Relaxed crystal structures

K2La2USe5 (R-3m), relaxed in r2SCAN:
{"group": "R-3m", "cell": {"a": 4.35, "c": 56.647}, "sites": [["U", "3a", 0, 0, 0], ["K", "6c", 0, 0, 0.401], ["La", "6c", 0, 0, 0.1983], ["Se", "6c", 0, 0, 0.3051], ["Se", "6c", 0, 0, 0.1056], ["Se", "3b", 0, 0, 0.5]]}
